Relaxed point defects in GaBO3 (R-3c)

Each is one defect in a periodic cell, named by the atoms that it adds and removes. Nearby atoms may have rearranged, and its site needn't be the most stable one. Unless it was free, the lattice is the bulk crystal's, which may come from another functional.

One Ga vacancy (B22Ga21O66, charge -1, atomic moments summing to 1.7 μB), relaxed in r2SCAN:
109
Lattice="-2.2861 -1.3199 9.4656 -9.1444 2.6398 -4.7328 2.2861 -9.2392 -4.7328" pbc="T T T"
Ga -6.857 -3.969 -7.088
O -2.973 -7.79 -5.923
B -6.856 -6.597 -5.915
O -5.479 -6.598 -5.891
B -2.288 -6.596 -5.925
O -7.546 -5.405 -5.888
O -5.254 -3.814 -5.873
O -7.764 -2.641 -5.918
Ga -4.579 -5.281 -4.734
Ga -6.865 -1.311 -4.725
B -4.557 -7.921 -3.559
O -1.376 -7.9 -3.581
O -3.87 -6.725 -3.555
O 0.703 -6.722 -3.56
O -1.593 -5.162 -3.562
B -2.284 -3.97 -3.569
O -8.467 -1.217 -3.574
B 0.019 -7.921 -3.542
O -6.169 -5.151 -3.537
O -8.235 -3.964 -3.547
B -6.858 -3.96 -3.542
O -3.662 -3.97 -3.549
O -6.171 -2.766 -3.54
O -3.873 -1.197 -3.545
B -9.134 0.011 -3.53
O -5.938 -0.013 -3.539
O 0.629 -9.111 -3.436
O -8.423 1.138 -3.416
Ga -6.866 -6.602 -2.373
Ga -2.284 -6.605 -2.368
Ga -9.14 -2.64 -2.369
Ga -4.568 -2.646 -2.364
Ga -6.868 1.322 -2.36
O -0.931 -1.384 -1.315
O -0.925 -9.24 -1.166
O -2.986 -8.047 -1.19
O -5.248 -6.471 -1.19
O -0.683 -6.478 -1.197
O -7.764 -5.287 -1.181
B -4.562 -5.281 -1.185
O -3.184 -5.278 -1.185
B 0.004 -5.283 -1.192
O -5.254 -4.09 -1.185
O -0.69 -4.098 -1.2
O -7.537 -2.523 -1.178
O -2.99 -2.511 -1.168
B -6.846 -1.332 -1.167
O -5.468 -1.328 -1.18
B -2.263 -1.317 -1.208
O -2.961 -0.123 -1.183
O -9.83 1.449 -1.163
O -7.527 -0.145 -1.144
Ga -4.588 -7.918 0
Ga -0.006 -7.926 -0.003
Ga -6.865 -3.979 -0.001
Ga -2.272 -3.939 -0.004
Ga -9.13 0.005 0
Ga -4.549 0 -0.008
O -1.61 -7.775 1.141
O 0.692 -9.37 1.161
O -6.177 -7.796 1.177
B -6.873 -6.602 1.202
O -3.669 -6.592 1.175
B -2.291 -6.588 1.163
O -6.147 -5.407 1.162
O -1.599 -5.397 1.175
O -8.447 -3.822 1.196
O -3.883 -3.83 1.181
B -9.141 -2.636 1.188
O -5.952 -2.642 1.18
B -4.574 -2.639 1.18
O -1.374 -2.633 1.177
O -8.454 -1.442 1.193
O -3.888 -1.448 1.185
O -6.15 0.127 1.185
O -8.212 1.321 1.162
O -8.206 -6.532 1.309
Ga -2.27 -9.243 2.353
Ga -4.57 -5.274 2.359
Ga -6.852 -1.316 2.363
Ga -2.271 -1.318 2.37
O -0.719 -9.055 3.413
O -9.764 1.193 3.431
O -3.2 -7.907 3.534
B -0.003 -7.929 3.526
O -5.265 -6.722 3.542
O -2.967 -5.154 3.535
O -5.475 -3.951 3.544
B -2.28 -3.961 3.538
O -0.902 -3.957 3.543
O -2.969 -2.77 3.534
B -9.154 0.002 3.536
O -0.67 -6.702 3.568
B -6.853 -3.95 3.564
O -7.543 -2.758 3.557
O -9.839 -1.196 3.556
O -5.266 -1.195 3.55
O -7.759 -0.021 3.575
B -4.58 0.001 3.554
Ga -2.271 -6.608 4.72
Ga -4.561 -2.64 4.73
O -1.373 -5.278 5.914
O -3.882 -4.107 5.869
O -1.591 -2.516 5.883
B -6.85 -1.324 5.92
O -3.659 -1.322 5.885
B -2.281 -1.324 5.911
O -6.164 -0.13 5.917
Ga -2.279 -3.95 7.085

One Ga vacancy (B22Ga21O66, charge +1, atomic moments summing to 3.5 μB), relaxed in r2SCAN:
109
Lattice="-2.2861 -1.3199 9.4656 -9.1444 2.6398 -4.7328 2.2861 -9.2392 -4.7328" pbc="T T T"
Ga -6.862 -3.944 -7.052
O -2.957 -7.793 -5.91
B -6.854 -6.596 -5.915
O -5.476 -6.588 -5.912
B -2.272 -6.598 -5.918
O -7.554 -5.409 -5.906
O -5.256 -3.814 -5.892
O -7.772 -2.627 -5.911
Ga -4.564 -5.272 -4.739
Ga -6.855 -1.311 -4.737
B -4.553 -7.919 -3.559
O -1.355 -7.913 -3.575
O -3.867 -6.723 -3.557
O 0.726 -6.726 -3.555
O -1.591 -5.166 -3.555
O -6.168 -5.139 -3.562
B -2.283 -3.973 -3.56
B -6.861 -3.948 -3.553
O -6.175 -2.757 -3.552
O -8.469 -1.182 -3.579
O 0.632 -9.12 -3.451
B 0.029 -7.902 -3.539
O -8.24 -3.956 -3.546
O -3.66 -3.967 -3.548
O -3.883 -1.191 -3.543
O -5.957 -0.005 -3.539
O -8.418 1.141 -3.455
Ga -6.841 -6.585 -2.422
Ga -2.29 -6.6 -2.358
Ga -9.14 -2.64 -2.368
Ga -4.575 -2.644 -2.381
Ga -6.833 1.321 -2.316
O -0.932 -1.38 -1.283
O -0.925 -9.243 -1.161
O -2.986 -8.047 -1.19
O -5.255 -6.475 -1.199
O -0.686 -6.469 -1.196
B -9.107 -5.289 -1.197
O -7.742 -5.305 -1.187
B -4.568 -5.279 -1.189
O -3.191 -5.279 -1.181
B -0.006 -5.272 -1.186
O -5.254 -4.085 -1.192
O -0.699 -4.082 -1.195
O -7.539 -2.523 -1.187
O -2.97 -2.496 -1.158
B -6.843 -1.332 -1.177
O -5.464 -1.328 -1.182
B -2.286 -1.291 -1.195
O -7.525 -0.14 -1.161
O -2.956 -0.1 -1.181
O -9.819 1.443 -1.178
Ga -4.577 -7.915 -0.009
Ga -0.013 -7.916 -0.003
Ga -6.849 -3.963 -0.006
Ga -2.289 -3.958 0.002
Ga -9.124 -0.004 -0.001
Ga -4.56 -0.006 0.004
O 0.683 -9.364 1.173
O -6.182 -7.82 1.177
O -1.611 -7.779 1.157
B -6.851 -6.629 1.19
O -3.673 -6.592 1.177
B -2.294 -6.588 1.173
O -6.168 -5.423 1.153
O -1.597 -5.397 1.183
O -8.438 -3.838 1.191
O -3.883 -3.835 1.187
B -9.131 -2.648 1.182
O -5.945 -2.641 1.177
B -4.569 -2.641 1.184
O -1.395 -2.615 1.183
B -0.03 -2.632 1.192
O -8.451 -1.45 1.191
O -3.881 -1.445 1.195
O -6.152 0.127 1.185
O -8.212 1.324 1.157
O -8.206 -6.541 1.279
Ga -2.305 -9.241 2.312
Ga -4.564 -5.276 2.374
Ga -6.845 -1.32 2.353
Ga -2.295 -1.334 2.418
O -0.718 -9.061 3.45
O -9.769 1.2 3.446
O -3.18 -7.914 3.535
O -5.254 -6.728 3.538
O -2.963 -5.163 3.546
O -5.476 -3.952 3.543
B -2.277 -3.971 3.549
O -0.899 -3.964 3.542
B -9.166 -0.017 3.533
O -0.668 -6.738 3.574
B -6.853 -3.946 3.555
O -7.545 -2.753 3.551
O -2.97 -2.78 3.557
O -9.863 -1.194 3.551
O -5.271 -1.195 3.552
O -7.781 -0.007 3.569
B -4.584 -0.001 3.554
Ga -2.281 -6.608 4.73
Ga -4.573 -2.645 4.735
O -1.364 -5.292 5.907
O -3.881 -4.105 5.888
O -1.582 -2.511 5.901
B -6.865 -1.321 5.914
O -3.66 -1.331 5.908
B -2.282 -1.323 5.911
O -6.181 -0.126 5.906
Ga -2.274 -3.976 7.048

One Ga vacancy (B22Ga21O66, atomic moments summing to 2.6 μB), loosely relaxed in r2SCAN:
109
Lattice="-2.2861 -1.3199 9.4656 -9.1444 2.6398 -4.7328 2.2861 -9.2392 -4.7328" pbc="T T T"
Ga -6.861 -3.95 -7.072
O -2.96 -7.793 -5.915
B -6.855 -6.595 -5.915
O -5.477 -6.588 -5.901
B -2.277 -6.597 -5.922
O -7.547 -5.405 -5.902
O -5.256 -3.816 -5.885
O -7.769 -2.637 -5.913
Ga -4.568 -5.274 -4.734
Ga -6.86 -1.317 -4.735
B -4.556 -7.919 -3.558
O -1.367 -7.917 -3.578
O -3.866 -6.726 -3.555
O 0.713 -6.727 -3.559
O -1.59 -5.163 -3.56
O -6.166 -5.145 -3.551
B -2.279 -3.97 -3.564
O -8.46 -1.199 -3.574
B 0.023 -7.914 -3.542
O -8.237 -3.958 -3.546
B -6.859 -3.955 -3.549
O -3.657 -3.967 -3.548
O -6.172 -2.762 -3.544
O -3.882 -1.193 -3.544
O -5.952 -0.007 -3.54
O 0.628 -9.121 -3.446
O -8.418 1.137 -3.434
Ga -6.859 -6.585 -2.397
Ga -2.281 -6.599 -2.365
Ga -4.567 -2.645 -2.372
Ga -6.849 1.326 -2.334
O -0.929 -1.4 -1.299
O -0.922 -9.243 -1.168
O -2.983 -8.047 -1.193
O -5.255 -6.475 -1.197
O -0.682 -6.478 -1.193
B -9.137 -5.287 -1.204
O -7.759 -5.29 -1.187
B -4.569 -5.281 -1.189
O -3.192 -5.279 -1.183
B -0.001 -5.28 -1.189
O -5.255 -4.087 -1.189
O -0.697 -4.094 -1.196
O -7.541 -2.52 -1.185
O -2.976 -2.513 -1.165
B -6.847 -1.329 -1.174
O -5.469 -1.331 -1.183
B -2.272 -1.312 -1.202
O -7.531 -0.141 -1.154
O -2.956 -0.118 -1.184
O -9.823 1.447 -1.172
Ga -4.58 -7.911 -0.002
Ga -0.004 -7.924 -0.001
Ga -6.859 -3.967 -0.007
Ga -2.277 -3.954 -0.001
Ga -9.134 0.003 0.003
Ga -4.556 -0.009 -0.007
O -1.609 -7.779 1.149
O 0.688 -9.368 1.168
O -6.18 -7.803 1.178
B -6.863 -6.608 1.196
O -3.67 -6.589 1.177
B -2.292 -6.591 1.168
O -6.159 -5.407 1.16
O -1.6 -5.399 1.179
O -8.439 -3.829 1.192
O -3.881 -3.833 1.183
B -9.135 -2.643 1.186
O -5.944 -2.641 1.176
B -4.567 -2.639 1.182
O -1.383 -2.627 1.182
B -0.007 -2.633 1.197
O -8.454 -1.445 1.19
O -3.88 -1.445 1.191
O -6.152 0.128 1.187
O -8.213 1.324 1.165
O -8.206 -6.524 1.294
Ga -2.288 -9.245 2.332
Ga -4.568 -5.275 2.369
Ga 0 -5.279 2.363
Ga -6.852 -1.32 2.359
Ga -2.278 -1.332 2.395
O -0.722 -9.056 3.423
O -9.766 1.201 3.44
O -3.186 -7.913 3.534
O -5.257 -6.726 3.541
O -2.964 -5.156 3.541
O -5.478 -3.951 3.543
B -2.278 -3.963 3.545
O -0.9 -3.961 3.545
O -2.971 -2.773 3.549
O -5.269 -1.193 3.55
B -9.16 -0.005 3.537
O -0.678 -6.716 3.568
B -6.855 -3.949 3.559
O -7.543 -2.755 3.554
O -9.849 -1.193 3.554
O -7.77 -0.004 3.572
B -4.58 0 3.553
Ga -2.276 -6.605 4.727
Ga -4.57 -2.643 4.732
O -1.368 -5.285 5.909
O -3.878 -4.103 5.88
O -1.591 -2.517 5.901
B -6.861 -1.321 5.917
O -3.659 -1.331 5.9
B -2.282 -1.325 5.913
O -6.176 -0.126 5.91
Ga -2.278 -3.973 7.072
